Relaxed structures: P63/mmc Ta4AlC3(0001) on P63/mmc Ru(0001)

7 cells of Ta4AlC3(0001) on 9 of Ru(0001), with [41-50] along [11-20]; the film is strained by −1.9% and −1.9% in the plane and +2.0% along its normal. The learned potential PET-MAD placed the film on the substrate, for up to three pairs of terminations. DFT then relaxed up to 6 Å on each side of the interface, with the rest of the substrate held and the rest of the film rigid, and the same atoms of each slab alone.

The interface (7 Al, 21 C, 54 Ru and 28 Ta atoms), relaxed in r2SCAN+rVV10:
110
Lattice="8.0975 0 0 -4.0488 7.0126 0 0 0 36" pbc="T T F"
Ru 0.001 1.557 6.574
Ru 2.7 1.557 6.574
Ru 5.399 1.557 6.574
Ru -1.349 3.895 6.574
Ru 1.35 3.895 6.574
Ru 4.05 3.895 6.574
Ru -2.698 6.232 6.574
Ru 0.001 6.232 6.574
Ru 2.7 6.232 6.574
Ru 1.35 0.779 8.627
Ru 4.049 0.779 8.627
Ru 6.748 0.779 8.627
Ru 0 3.117 8.627
Ru 2.699 3.117 8.627
Ru 5.399 3.117 8.627
Ru -1.349 5.455 8.627
Ru 1.35 5.455 8.627
Ru 4.049 5.455 8.627
Ru -0.001 1.557 10.778
Ru 2.699 1.557 10.778
Ru 5.398 1.557 10.778
Ru -1.35 3.895 10.778
Ru 1.349 3.895 10.778
Ru 4.048 3.895 10.778
Ru -2.7 6.232 10.778
Ru -0.001 6.232 10.778
Ru 2.699 6.232 10.778
Ru 1.372 0.756 12.941
Ru 4.058 0.767 12.926
Ru 6.772 0.751 12.929
Ru 0.033 3.091 12.936
Ru 2.725 3.11 12.939
Ru 5.433 3.103 12.924
Ru -1.33 5.441 12.941
Ru 1.364 5.441 12.939
Ru 4.082 5.436 12.944
Ru 0.003 1.525 15.036
Ru 5.411 1.54 15.006
Ru 2.68 1.563 15.03
Ru -1.306 3.899 15.028
Ru 4.091 3.884 15.04
Ru -2.68 6.225 15.043
Ru -0.004 6.243 15.04
Ru 2.719 6.197 15.038
Ru 1.364 3.894 15.057
Ru 6.699 0.708 17.096
Ru 4.032 0.858 17.101
Ru 5.505 3.062 17.076
Ru 1.318 0.776 17.204
Ru 0.061 3.063 17.179
Ru 2.727 3.171 17.163
Ru 1.318 5.438 17.174
Ru 4.109 5.392 17.184
Ru -1.298 5.466 17.208
Ta 4.329 0.144 19.506
Ta 7.267 1.263 19.506
Ta 2.004 2.188 19.485
Ta 4.824 3.244 19.5
Ta -0.329 4.235 19.484
Ta 2.591 5.239 19.486
Ta -2.631 6.224 19.504
C 3.738 1.862 20.714
C -1.501 2.895 20.711
C 1.418 3.886 20.7
C 2.016 6.91 20.713
C 0.848 0.882 20.757
C 4.306 4.894 20.753
C -0.899 5.889 20.755
Ta 2.574 0.549 22.021
Ta 5.465 1.547 22.015
Ta 0.251 2.555 22.028
Ta 3.148 3.542 22.026
Ta -2.051 4.548 22.022
Ta 0.852 5.553 22.033
Ta 3.725 6.557 22.023
C 4.313 0.215 23.375
C 7.204 1.217 23.377
C 1.994 2.222 23.377
C 4.89 3.22 23.379
C -0.312 4.226 23.378
C 2.578 5.22 23.378
C -2.628 6.226 23.38
Ta 0.841 0.885 24.706
Ta 3.732 1.886 24.706
Ta -1.473 2.888 24.706
Ta 1.419 3.89 24.706
Ta 4.311 4.892 24.706
Ta -0.895 5.894 24.706
Ta 1.997 6.896 24.706
C 2.574 0.551 26.013
C 5.466 1.553 26.013
C 0.26 2.554 26.013
C 3.152 3.556 26.013
C -2.053 4.558 26.013
C 0.839 5.56 26.013
C 3.731 6.562 26.013
Ta 4.306 0.217 27.245
Ta 7.198 1.218 27.245
Ta 1.993 2.22 27.245
Ta 4.885 3.222 27.245
Ta -0.321 4.224 27.245
Ta 2.571 5.226 27.245
Ta -2.634 6.228 27.245
Al 0.848 0.885 29.463
Al 3.74 1.887 29.463
Al -1.466 2.889 29.463
Al 1.426 3.891 29.463
Al 4.318 4.893 29.463
Al -0.887 5.894 29.463
Al 2.004 6.896 29.463

The strained slab of P63/mmc Ta4AlC3(0001) alone (7 Al, 21 C and 28 Ta atoms), relaxed in r2SCAN+rVV10:
56
Lattice="8.0975 0 0 -4.0488 7.0126 0 0 0 23.04" pbc="T T F"
Ta 4.327 0.185 6.582
Ta 7.219 1.187 6.582
Ta 2.014 2.189 6.582
Ta 4.906 3.191 6.582
Ta -0.3 4.193 6.582
Ta 2.592 5.194 6.582
Ta -2.614 6.196 6.582
C 0.853 0.857 7.758
C 3.745 1.859 7.758
C -1.461 2.861 7.758
C 1.431 3.863 7.758
C 4.323 4.864 7.758
C -0.882 5.866 7.758
C 2.01 6.868 7.758
Ta 2.585 0.524 9.066
Ta 5.477 1.526 9.066
Ta 0.272 2.527 9.066
Ta 3.164 3.529 9.066
Ta -2.042 4.531 9.066
Ta 0.85 5.533 9.066
Ta 3.742 6.535 9.066
C 4.322 0.192 10.421
C 7.214 1.194 10.421
C 2.009 2.195 10.421
C 4.901 3.197 10.421
C -0.305 4.199 10.421
C 2.587 5.201 10.421
C -2.618 6.203 10.421
Ta 0.847 0.861 11.752
Ta 3.739 1.863 11.752
Ta -1.467 2.865 11.752
Ta 1.425 3.867 11.752
Ta 4.317 4.869 11.752
Ta -0.888 5.87 11.752
Ta 2.003 6.872 11.752
C 2.58 0.528 13.059
C 5.472 1.529 13.059
C 0.266 2.531 13.059
C 3.158 3.533 13.059
C -2.047 4.535 13.059
C 0.845 5.537 13.059
C 3.737 6.538 13.059
Ta 4.313 0.193 14.291
Ta 7.205 1.195 14.291
Ta 1.999 2.197 14.291
Ta 4.891 3.199 14.291
Ta -0.315 4.201 14.291
Ta 2.577 5.202 14.291
Ta -2.628 6.204 14.291
Al 0.854 0.862 16.509
Al 3.746 1.864 16.509
Al -1.46 2.866 16.509
Al 1.432 3.867 16.509
Al 4.324 4.869 16.509
Al -0.881 5.871 16.509
Al 2.011 6.873 16.509

The interface (7 Al, 21 C, 54 Ru and 28 Ta atoms), relaxed in r2SCAN+rVV10:
110
Lattice="8.0975 0 0 -4.0488 7.0126 0 0 0 35.84" pbc="T T F"
Ru 0.001 1.557 6.622
Ru 2.7 1.557 6.622
Ru 5.399 1.557 6.622
Ru -1.349 3.895 6.622
Ru 1.35 3.895 6.622
Ru 4.05 3.895 6.622
Ru -2.698 6.232 6.622
Ru 0.001 6.232 6.622
Ru 2.7 6.232 6.622
Ru 1.35 0.779 8.675
Ru 4.049 0.779 8.675
Ru 6.748 0.779 8.675
Ru 0 3.117 8.675
Ru 2.699 3.117 8.675
Ru 5.399 3.117 8.675
Ru -1.349 5.455 8.675
Ru 1.35 5.455 8.675
Ru 4.049 5.455 8.675
Ru -0.001 1.557 10.826
Ru 2.699 1.557 10.826
Ru 5.398 1.557 10.826
Ru -1.35 3.895 10.826
Ru 1.349 3.895 10.826
Ru 4.048 3.895 10.826
Ru -2.7 6.232 10.826
Ru -0.001 6.232 10.826
Ru 2.699 6.232 10.826
Ru 1.373 0.756 12.987
Ru 4.074 0.769 12.99
Ru 6.767 0.764 12.988
Ru 0.028 3.092 12.986
Ru 2.725 3.095 12.984
Ru 5.432 3.101 12.986
Ru -1.311 5.432 12.989
Ru 1.379 5.439 12.988
Ru 4.081 5.435 12.985
Ru 0.006 1.528 15.095
Ru 2.7 1.542 15.086
Ru 5.398 1.564 15.102
Ru -1.311 3.882 15.104
Ru 1.362 3.886 15.077
Ru 4.065 3.883 15.079
Ru -2.667 6.211 15.086
Ru 0.016 6.235 15.087
Ru 2.723 6.227 15.075
Ru 1.346 0.75 17.218
Ru 4.051 0.798 17.223
Ru 6.718 0.767 17.176
Ru 0.051 3.071 17.178
Ru 2.711 3.124 17.154
Ru 5.422 3.143 17.175
Ru -1.298 5.426 17.224
Ru 1.397 5.434 17.153
Ru 4.056 5.435 17.156
Al 2.723 4.667 19.241
Al -0.175 1.263 19.311
Al 2.508 1.739 19.305
Al 5.279 1.836 19.309
Al -1.003 3.851 19.313
Al -2.735 5.947 19.304
Al 0.287 6.296 19.303
Ta 1.559 3.312 21.594
Ta 4.457 4.331 21.595
Ta 2.126 6.325 21.601
Ta 0.995 0.343 21.657
Ta 3.886 1.292 21.655
Ta -1.332 2.318 21.653
Ta -0.789 5.322 21.657
C 3.288 2.993 22.818
C 0.988 4.994 22.822
C 3.87 5.983 22.821
C 5.615 0.974 22.866
C 0.406 1.998 22.866
C -1.926 3.987 22.866
C -1.333 6.995 22.874
Ta 7.342 0.639 24.144
Ta 2.137 1.657 24.148
Ta 5.02 2.652 24.143
Ta -0.173 3.657 24.145
Ta 2.713 4.652 24.132
Ta -2.503 5.655 24.149
Ta 0.404 6.652 24.148
C 0.978 0.317 25.49
C 3.87 1.319 25.49
C -1.336 2.321 25.49
C 1.556 3.323 25.49
C 4.448 4.324 25.49
C -0.757 5.326 25.49
C 2.134 6.328 25.49
Ta 5.607 0.988 26.837
Ta 0.401 1.989 26.837
Ta 3.293 2.991 26.837
Ta -1.912 3.993 26.837
Ta 0.98 4.995 26.837
Ta 3.872 5.997 26.837
Ta -1.334 6.998 26.837
C 7.339 0.656 28.137
C 2.133 1.658 28.137
C 5.025 2.659 28.137
C -0.18 3.661 28.137
C 2.712 4.663 28.137
C -2.494 5.665 28.137
C 0.398 6.667 28.137
Ta 0.975 0.324 29.369
Ta 3.867 1.326 29.369
Ta -1.338 2.328 29.369
Ta 1.554 3.33 29.369
Ta 4.446 4.332 29.369
Ta -0.76 5.333 29.369
Ta 2.132 6.335 29.369

The strained slab of P63/mmc Ta4AlC3(0001) alone (7 Al, 21 C and 28 Ta atoms), relaxed in r2SCAN+rVV10:
56
Lattice="8.0975 0 0 -4.0488 7.0126 0 0 0 23.04" pbc="T T F"
Al 7.326 0.662 6.505
Al 2.12 1.664 6.504
Al 5.012 2.666 6.505
Al -0.193 3.667 6.505
Al 2.699 4.669 6.505
Al -2.506 5.67 6.505
Al 0.386 6.673 6.505
Ta 0.972 0.325 8.771
Ta 3.864 1.327 8.771
Ta -1.341 2.329 8.771
Ta 1.551 3.331 8.771
Ta 4.443 4.333 8.772
Ta -0.763 5.334 8.772
Ta 2.129 6.336 8.771
C 5.599 0.992 9.994
C 0.394 1.994 9.994
C 3.286 2.996 9.994
C -1.92 3.998 9.994
C 0.972 4.999 9.994
C 3.864 6.001 9.994
C -1.341 7.003 9.994
Ta 7.345 0.653 11.29
Ta 2.139 1.655 11.29
Ta 5.031 2.657 11.29
Ta -0.174 3.659 11.29
Ta 2.718 4.661 11.29
Ta -2.488 5.662 11.29
Ta 0.404 6.664 11.29
C 0.973 0.323 12.629
C 3.865 1.324 12.629
C -1.34 2.326 12.629
C 1.552 3.328 12.629
C 4.444 4.33 12.629
C -0.762 5.332 12.629
C 2.13 6.333 12.629
Ta 5.602 0.993 13.976
Ta 0.397 1.995 13.976
Ta 3.288 2.997 13.976
Ta -1.917 3.998 13.976
Ta 0.975 5 13.976
Ta 3.867 6.002 13.976
Ta -1.339 7.004 13.976
C 7.334 0.661 15.276
C 2.129 1.663 15.276
C 5.021 2.665 15.276
C -0.185 3.667 15.276
C 2.707 4.668 15.276
C -2.498 5.67 15.276
C 0.394 6.672 15.276
Ta 0.971 0.33 16.508
Ta 3.863 1.331 16.508
Ta -1.343 2.333 16.508
Ta 1.549 3.335 16.508
Ta 4.441 4.337 16.508
Ta -0.765 5.339 16.508
Ta 2.127 6.34 16.508
